Relaxed structures: P63/mmc Mg(0001) on Cmcm YGe3(010)

9 cells of Mg(0001) on 5 of YGe3(010), with [1-100] along [101]; the film is strained by +2.9% and −1.9% in the plane and −0.2% along its normal. The learned potential PET-MAD placed the film on the substrate, for up to three pairs of terminations. DFT then relaxed up to 6 Å on each side of the interface, with the rest of the substrate held and the rest of the film rigid, and the same atoms of each slab alone.

The interface (Ge60Mg45Y20), relaxed in r2SCAN+rVV10:
125
Lattice="3.8862 3.9983 0 -11.6587 7.9966 0 0 0 44.8" pbc="T T F"
Ge 0.972 1.987 6.785
Ge -4.83 4.003 6.805
Ge -0.944 4.003 6.805
Ge 2.942 4.003 6.805
Ge -6.801 5.985 6.785
Ge -2.914 5.985 6.785
Ge 0.972 5.985 6.785
Ge -8.717 8.002 6.805
Ge -4.83 8.002 6.805
Ge -6.801 9.984 6.785
Y -0.973 1.996 9.252
Y -4.859 5.995 9.252
Y -0.973 5.995 9.252
Y -8.745 9.993 9.252
Y -4.859 9.993 9.252
Ge -2.915 3.995 10.126
Ge 0.971 3.995 10.126
Ge -10.688 7.993 10.126
Ge -6.801 7.993 10.126
Ge -2.915 7.993 10.126
Ge -4.858 3.998 11.737
Ge -0.972 3.998 11.737
Ge 2.915 3.998 11.737
Ge -8.744 7.997 11.737
Ge -4.858 7.997 11.737
Y -2.915 1.999 12.7
Y 0.972 1.999 12.7
Y -6.801 5.997 12.7
Y -2.915 5.997 12.7
Y -6.801 9.996 12.7
Ge -2.915 3.998 14.942
Ge 0.972 3.998 14.942
Ge -10.687 7.997 14.942
Ge -6.801 7.997 14.942
Ge -2.915 7.997 14.942
Ge -0.972 1.999 14.988
Ge -8.744 5.997 14.988
Ge -4.858 5.998 14.988
Ge -0.972 5.998 14.988
Ge -8.744 9.996 14.988
Ge -2.915 3.998 17.411
Ge 0.972 3.998 17.411
Ge -10.687 7.997 17.411
Ge -6.801 7.997 17.411
Ge -2.915 7.997 17.411
Ge -0.972 1.999 17.457
Ge -8.744 5.997 17.457
Ge -4.858 5.997 17.457
Ge -0.972 5.997 17.457
Ge -8.744 9.996 17.457
Y -4.858 3.998 19.699
Y -0.972 3.998 19.699
Y 2.915 3.998 19.699
Y -8.744 7.997 19.699
Y -4.858 7.997 19.699
Ge -2.915 1.999 20.662
Ge 0.972 1.999 20.662
Ge -6.801 5.997 20.662
Ge -2.915 5.998 20.662
Ge -6.801 9.996 20.662
Ge -0.971 2.001 22.249
Ge -0.97 6.004 22.248
Ge -8.743 6.003 22.252
Ge -4.861 6.006 22.252
Ge -8.741 9.994 22.251
Y -2.914 4.009 23.166
Y 0.974 3.999 23.168
Y -10.688 8.002 23.232
Y -6.798 8.004 23.205
Y -2.915 7.997 23.221
Ge -2.914 2.008 25.429
Ge 0.958 2.044 25.524
Ge -4.822 3.969 25.541
Ge -0.977 3.999 25.506
Ge 2.879 4.021 25.543
Ge -6.79 6.004 25.527
Ge -2.9 5.98 25.502
Ge -6.806 10.001 25.521
Ge -8.734 7.988 25.578
Ge -4.857 7.999 25.563
Mg -1.29 2.298 27.64
Mg -2.756 7.823 27.625
Mg -10.825 8.127 27.615
Mg -4.849 9.969 27.625
Mg -0.604 5.658 27.657
Mg 1.592 3.36 27.841
Mg -3.469 4.602 27.803
Mg -5.675 6.841 27.878
Mg -7.869 9.123 27.883
Mg 0.432 1.946 30.286
Mg -4.779 3.321 30.292
Mg -1.699 4.179 30.27
Mg 1.268 5.129 30.284
Mg -6.936 5.519 30.298
Mg -3.873 6.408 30.301
Mg -9.083 7.729 30.298
Mg -6.056 8.645 30.315
Mg -8.226 10.888 30.311
Mg -1.393 2.406 32.845
Mg 1.63 3.295 32.845
Mg -3.552 4.627 32.845
Mg -0.529 5.516 32.845
Mg -5.711 6.849 32.845
Mg -2.688 7.737 32.845
Mg -10.892 8.181 32.845
Mg -7.87 9.07 32.845
Mg -4.847 9.958 32.845
Mg 0.399 1.964 35.434
Mg -4.783 3.297 35.434
Mg -1.76 4.185 35.434
Mg 1.262 5.074 35.434
Mg -6.942 5.518 35.434
Mg -3.919 6.407 35.434
Mg -9.101 7.739 35.434
Mg -6.078 8.628 35.434
Mg -8.237 10.849 35.434
Mg -1.394 2.406 38.043
Mg 1.629 3.294 38.043
Mg -3.553 4.627 38.043
Mg -0.531 5.515 38.043
Mg -5.712 6.848 38.043
Mg -2.69 7.737 38.043
Mg -10.894 8.181 38.043
Mg -7.871 9.069 38.043
Mg -4.849 9.958 38.043

The strained slab of P63/mmc Mg(0001) alone (Mg45), relaxed in r2SCAN+rVV10:
45
Lattice="3.8862 3.9983 0 -11.6587 7.9966 0 0 0 24" pbc="T T F"
Mg -1.379 2.442 6.804
Mg 1.643 3.331 6.803
Mg -3.539 4.662 6.807
Mg -0.516 5.551 6.809
Mg -8.72 5.994 6.804
Mg -5.697 6.883 6.803
Mg -2.676 7.772 6.804
Mg -10.88 8.216 6.805
Mg -7.858 9.104 6.806
Mg 0.435 1.998 9.414
Mg -4.749 3.329 9.415
Mg -1.726 4.216 9.416
Mg 1.299 5.108 9.414
Mg -6.906 5.552 9.413
Mg -3.885 6.442 9.414
Mg -9.066 7.772 9.415
Mg -6.044 8.662 9.415
Mg -8.202 10.883 9.415
Mg -1.377 2.44 11.999
Mg 1.645 3.329 11.999
Mg -3.536 4.661 11.999
Mg -0.514 5.55 11.999
Mg -8.718 5.994 11.999
Mg -5.695 6.883 11.999
Mg -2.673 7.771 11.999
Mg -10.877 8.215 11.999
Mg -7.854 9.104 11.999
Mg 0.414 1.998 14.587
Mg -4.767 3.331 14.587
Mg -1.745 4.219 14.587
Mg 1.278 5.108 14.587
Mg -6.926 5.552 14.587
Mg -3.904 6.441 14.587
Mg -9.085 7.774 14.587
Mg -6.063 8.662 14.587
Mg -8.222 10.883 14.587
Mg -1.379 2.44 17.197
Mg 1.644 3.328 17.197
Mg -3.538 4.661 17.197
Mg -0.515 5.55 17.197
Mg -8.719 5.994 17.197
Mg -5.697 6.882 17.197
Mg -2.674 7.771 17.197
Mg -10.878 8.215 17.197
Mg -7.856 9.104 17.197

The interface (Ge60Mg45Y20), relaxed in r2SCAN+rVV10:
125
Lattice="3.8862 3.9983 0 -11.6587 7.9966 0 0 0 44.8" pbc="T T F"
Y -4.86 4.001 6.934
Y -0.974 4.001 6.934
Y 2.913 4.001 6.934
Y -8.746 8 6.934
Y -4.86 8 6.934
Ge -2.916 2 7.451
Ge 0.97 2 7.451
Ge -6.802 5.998 7.451
Ge -2.916 5.998 7.451
Ge -6.802 9.997 7.451
Ge -0.97 1.999 9.167
Ge -8.743 5.997 9.167
Ge -4.857 5.998 9.167
Ge -0.97 5.998 9.167
Ge -8.743 9.996 9.167
Y -2.914 3.997 10.152
Y 0.972 3.997 10.152
Y -10.686 7.995 10.152
Y -6.8 7.995 10.152
Y -2.914 7.995 10.152
Ge -2.915 1.999 12.369
Ge 0.972 1.999 12.369
Ge -4.858 3.998 12.414
Ge -0.972 3.998 12.414
Ge 2.915 3.998 12.414
Ge -6.801 5.997 12.369
Ge -2.915 5.997 12.369
Ge -8.744 7.997 12.414
Ge -4.858 7.997 12.414
Ge -6.801 9.996 12.369
Ge -2.915 1.999 14.838
Ge 0.972 1.999 14.838
Ge -6.801 5.997 14.838
Ge -2.915 5.997 14.838
Ge -6.801 9.996 14.838
Ge -4.858 3.998 14.883
Ge -0.972 3.998 14.883
Ge 2.915 3.998 14.883
Ge -8.744 7.997 14.883
Ge -4.858 7.997 14.883
Y -0.972 1.999 17.125
Y -8.744 5.997 17.125
Y -4.858 5.998 17.125
Y -0.972 5.998 17.125
Y -8.744 9.996 17.125
Ge -2.915 3.998 18.089
Ge 0.972 3.998 18.089
Ge -10.687 7.997 18.089
Ge -6.801 7.997 18.089
Ge -2.915 7.997 18.089
Ge -4.858 3.998 19.686
Ge -0.972 3.998 19.686
Ge 2.915 3.998 19.686
Ge -8.744 7.997 19.686
Ge -4.858 7.997 19.686
Y -2.915 1.999 20.649
Y 0.972 1.999 20.649
Y -6.801 5.997 20.649
Y -2.915 5.997 20.649
Y -6.801 9.996 20.649
Ge -0.973 2.004 22.931
Ge -2.92 4 22.893
Ge 0.971 4 22.895
Ge -8.744 6.001 22.904
Ge -4.86 6 22.907
Ge -0.971 6.004 22.936
Ge -10.695 7.996 22.884
Ge -6.805 7.999 22.85
Ge -2.912 7.999 22.884
Ge -8.74 10.008 22.913
Ge -6.81 7.989 25.348
Ge -0.984 1.996 25.425
Ge -2.933 4.007 25.406
Ge 0.975 3.977 25.412
Ge -4.89 6.016 25.392
Ge -0.971 5.982 25.434
Ge -10.677 7.981 25.396
Ge -2.929 7.999 25.397
Ge -8.731 9.965 25.401
Ge -4.859 9.987 25.391
Mg 1.106 1.829 27.536
Mg -0.999 3.989 27.531
Mg -3.106 6.155 27.537
Mg -8.408 7.639 27.601
Mg -5.249 8.361 27.61
Mg -6.231 5.388 27.72
Mg -7.434 10.631 27.731
Mg -4.037 3.139 27.789
Mg 2.028 4.889 27.793
Mg -0.045 0.45 30.226
Mg -2.217 2.683 30.239
Mg 0.789 3.543 30.214
Mg -4.386 4.917 30.23
Mg -1.359 5.755 30.213
Mg -6.548 7.14 30.211
Mg -3.501 7.977 30.201
Mg -8.713 9.34 30.213
Mg -5.645 10.211 30.202
Mg 1.151 1.771 32.782
Mg -4.031 3.103 32.782
Mg -1.008 3.992 32.782
Mg 2.015 4.88 32.782
Mg -6.19 5.325 32.782
Mg -3.167 6.213 32.782
Mg -8.349 7.546 32.782
Mg -5.326 8.434 32.782
Mg -7.485 10.656 32.782
Mg -0.08 0.44 35.37
Mg -2.239 2.661 35.37
Mg 0.783 3.55 35.37
Mg -4.398 4.883 35.37
Mg -1.376 5.771 35.37
Mg -6.557 7.104 35.37
Mg -3.535 7.992 35.37
Mg -8.716 9.325 35.37
Mg -5.694 10.214 35.37
Mg 1.149 1.77 37.979
Mg -4.032 3.103 37.979
Mg -1.01 3.991 37.979
Mg 2.013 4.88 37.979
Mg -6.191 5.324 37.979
Mg -3.168 6.213 37.979
Mg -8.35 7.546 37.979
Mg -5.328 8.434 37.979
Mg -7.487 10.655 37.979

The interface (Ge60Mg45Y20), relaxed in r2SCAN+rVV10:
125
Lattice="3.8862 3.9983 0 -11.6587 7.9966 0 0 0 46.08" pbc="T T F"
Ge 0.968 1.999 7.082
Ge -4.857 3.998 7.113
Ge -0.97 3.998 7.113
Ge 2.916 3.998 7.113
Ge -6.805 5.997 7.082
Ge -2.919 5.997 7.082
Ge 0.968 5.997 7.082
Ge -8.743 7.997 7.113
Ge -4.856 7.997 7.113
Ge -6.805 9.995 7.082
Ge -2.911 2.006 9.569
Ge 0.975 2.007 9.569
Ge -4.867 3.996 9.615
Ge -0.981 3.996 9.615
Ge 2.905 3.996 9.615
Ge -6.797 6.005 9.569
Ge -2.911 6.005 9.569
Ge -8.754 7.995 9.615
Ge -4.867 7.995 9.615
Ge -6.797 10.003 9.569
Y -0.972 1.999 11.878
Y -8.744 5.997 11.878
Y -4.858 5.998 11.878
Y -0.972 5.998 11.878
Y -8.744 9.996 11.878
Ge -2.915 3.998 12.841
Ge 0.972 3.998 12.841
Ge -10.687 7.997 12.841
Ge -6.801 7.997 12.841
Ge -2.915 7.997 12.841
Ge -4.858 3.998 14.438
Ge -0.972 3.998 14.438
Ge 2.915 3.998 14.438
Ge -8.744 7.997 14.438
Ge -4.858 7.997 14.438
Y -2.915 1.999 15.402
Y 0.972 1.999 15.402
Y -6.801 5.997 15.402
Y -2.915 5.997 15.402
Y -6.801 9.996 15.402
Ge -2.915 3.998 17.644
Ge 0.972 3.998 17.644
Ge -10.687 7.997 17.644
Ge -6.801 7.997 17.644
Ge -2.915 7.997 17.644
Ge -0.972 1.999 17.689
Ge -8.744 5.997 17.689
Ge -4.858 5.998 17.689
Ge -0.972 5.998 17.689
Ge -8.744 9.996 17.689
Ge -2.915 3.998 20.113
Ge 0.972 3.998 20.113
Ge -10.687 7.997 20.113
Ge -6.801 7.997 20.113
Ge -2.915 7.997 20.113
Ge -0.972 1.999 20.158
Ge -8.744 5.997 20.158
Ge -4.858 5.997 20.158
Ge -0.972 5.997 20.158
Ge -8.744 9.996 20.158
Y -4.853 3.999 22.385
Y -0.969 4.001 22.385
Y 2.922 3.998 22.387
Y -8.74 7.998 22.39
Y -4.858 8 22.388
Ge -2.91 2.013 23.338
Ge 0.982 1.995 23.347
Ge -6.799 6.006 23.348
Ge -2.91 5.988 23.341
Ge -6.797 9.999 23.36
Ge -0.963 2.001 24.971
Ge -8.73 5.994 24.994
Ge -4.852 6.001 24.977
Ge -0.964 6 24.976
Ge -8.744 10.006 25
Y 0.969 4.01 25.644
Y -10.67 8.001 25.738
Y -6.802 8.001 25.732
Y -2.895 7.993 25.65
Y -2.904 4 25.777
Mg -0.791 1.87 28.025
Mg -5.017 6.179 28.025
Mg -4.295 9.472 28.229
Mg 2.362 2.574 28.25
Mg 0.099 4.92 28.652
Mg -2.066 7.11 28.686
Mg -10.312 7.59 28.903
Mg -7.211 8.412 28.886
Mg -2.941 3.998 28.951
Mg 2.06 4.502 31.09
Mg -6.174 4.988 31.133
Mg 1.149 1.442 31.231
Mg -5.276 8.038 31.175
Mg -1.013 3.567 31.261
Mg -3.201 5.833 31.304
Mg -0.217 6.643 31.315
Mg -8.399 7.092 31.3
Mg -7.548 10.225 31.324
Mg -0.681 1.81 33.827
Mg 2.341 2.699 33.827
Mg -2.84 4.032 33.827
Mg 0.182 4.92 33.827
Mg -4.999 6.253 33.827
Mg -1.977 7.141 33.827
Mg -10.181 7.586 33.827
Mg -7.158 8.474 33.827
Mg -4.136 9.363 33.827
Mg 1.11 1.368 36.416
Mg -1.049 3.59 36.416
Mg 1.974 4.478 36.416
Mg -6.231 4.922 36.416
Mg -3.208 5.811 36.416
Mg -0.185 6.699 36.416
Mg -8.389 7.144 36.416
Mg -5.367 8.032 36.416
Mg -7.526 10.253 36.416
Mg -0.683 1.81 39.025
Mg 2.34 2.698 39.025
Mg -2.842 4.031 39.025
Mg 0.181 4.92 39.025
Mg -5.001 6.252 39.025
Mg -1.978 7.141 39.025
Mg -10.182 7.585 39.025
Mg -7.16 8.474 39.025
Mg -4.137 9.362 39.025
